Relaxed structures: P213 PtAl(100) on Pm-3m FeNi3(100)

1 cell of PtAl(100) on 2 of FeNi3(100), with [001] along [011]; the film is strained by +1.8% and +1.8% in the plane and −1.4% along its normal. The learned potential PET-MAD placed the film on the substrate, for up to three pairs of terminations. DFT then relaxed up to 6 Å on each side of the interface, with the rest of the substrate held and the rest of the film rigid, and the same atoms of each slab alone.

The interface (10 Al, 8 Fe, 24 Ni and 10 Pt atoms), relaxed in r2SCAN+rVV10:
52
Lattice="3.5046 3.5046 0 -3.5046 3.5046 0 0 0 38.4" pbc="T T F"
Ni 0 1.752 7.035
Ni -1.752 3.505 7.035
Ni 1.752 3.505 7.035
Ni 0 5.257 7.035
Fe 0 0 8.787
Ni -1.752 1.752 8.787
Ni 1.752 1.752 8.787
Fe 0 3.505 8.787
Ni 0 1.752 10.539
Ni -1.752 3.505 10.539
Ni 1.752 3.505 10.539
Ni 0 5.257 10.539
Fe 0 0 12.292
Ni -1.752 1.752 12.292
Ni 1.752 1.752 12.292
Fe 0 3.505 12.292
Ni 0 1.752 14.044
Ni -1.752 3.505 14.044
Ni 1.752 3.505 14.044
Ni 0 5.257 14.044
Fe 0.005 3.509 15.786
Ni -1.753 5.253 15.784
Ni 1.755 5.252 15.788
Fe -0.007 6.998 15.802
Ni 0.011 1.75 17.518
Ni -1.746 3.494 17.525
Ni 1.738 3.487 17.549
Ni -0.005 5.246 17.545
Ni 1.748 5.242 19.227
Fe 0.041 0.074 19.253
Ni -1.732 5.217 19.283
Fe -0.099 3.45 19.352
Pt 1.72 3.358 21.186
Al 0.494 5.628 21.22
Al -0.044 1.569 21.73
Pt -1.231 3.905 21.869
Al 2.397 2.558 23.492
Pt 1.336 5.024 23.497
Pt 0.633 0.845 24.314
Al -0.444 3.263 24.283
Pt 1.701 3.274 25.842
Al 0.599 5.7 25.846
Al -0.035 1.523 26.703
Pt -1.123 3.925 26.709
Al 2.386 2.584 28.22
Pt 1.285 5.017 28.205
Pt 0.619 0.821 29.028
Al -0.419 3.233 29.081
Pt 1.762 3.237 30.619
Al 0.637 5.637 30.712
Pt -1.156 3.879 31.345
Al -0.054 1.559 31.391

The strained slab of P213 PtAl(100) alone (10 Al and 10 Pt atoms), relaxed in r2SCAN+rVV10:
20
Lattice="3.5046 3.5046 0 -3.5046 3.5046 0 0 0 24" pbc="T T F"
Al 0.545 5.705 6.903
Pt 1.741 3.282 6.951
Al 0.007 1.507 7.546
Pt -1.118 3.87 7.656
Al 2.41 2.547 9.207
Pt 1.317 5.025 9.239
Pt 0.627 0.845 10.049
Al -0.439 3.243 10.035
Pt 1.723 3.258 11.576
Al 0.616 5.687 11.582
Al -0.03 1.515 12.437
Pt -1.118 3.917 12.443
Pt 1.29 5.009 13.939
Al 2.391 2.576 13.954
Pt 0.624 0.814 14.762
Al -0.414 3.225 14.815
Pt 1.767 3.229 16.353
Al 0.642 5.629 16.446
Al -0.049 1.551 17.125
Pt -1.151 3.871 17.079

The interface (10 Al, 8 Fe, 24 Ni and 10 Pt atoms), relaxed in r2SCAN+rVV10:
52
Lattice="3.5046 3.5046 0 -3.5046 3.5046 0 0 0 38.4" pbc="T T F"
Fe 0 0 7.081
Ni -1.752 1.752 7.081
Ni 1.752 1.752 7.081
Fe 0 3.505 7.081
Ni 0 1.752 8.834
Ni -1.752 3.505 8.834
Ni 1.752 3.505 8.834
Ni 0 5.257 8.834
Fe 0 0 10.586
Ni -1.752 1.752 10.586
Ni 1.752 1.752 10.586
Fe 0 3.505 10.586
Ni 0 1.752 12.338
Ni -1.752 3.505 12.338
Ni 1.752 3.505 12.338
Ni 0 5.257 12.338
Fe 0 0 14.09
Ni -1.752 1.752 14.09
Ni 1.752 1.752 14.09
Fe 0 3.505 14.09
Ni 0.003 1.757 15.836
Ni -1.75 3.509 15.834
Ni 1.746 3.504 15.844
Ni -0.002 5.253 15.841
Ni 1.744 1.744 17.599
Ni -1.733 1.771 17.566
Fe 0.002 3.513 17.645
Fe 3.486 3.491 17.59
Ni -0.004 1.711 19.305
Ni -1.816 3.505 19.31
Ni 1.776 3.549 19.332
Ni 0.044 5.276 19.325
Al -1.464 5.536 21.109
Pt -0.168 3.304 21.197
Al 1.58 5.027 21.538
Pt -3.156 3.806 21.743
Al 0.553 2.516 23.432
Pt -0.52 5.027 23.414
Al -2.289 3.251 24.173
Pt 2.282 4.333 24.231
Pt -0.151 3.28 25.752
Al -1.244 5.705 25.764
Pt -2.969 3.93 26.619
Al 1.623 5.033 26.613
Al 0.54 2.589 28.129
Pt -0.561 5.022 28.115
Pt 2.277 4.331 28.937
Al -2.265 3.238 28.99
Pt -0.084 3.242 30.529
Al -1.209 5.642 30.621
Pt -3.002 3.885 31.255
Al 1.605 5.069 31.3
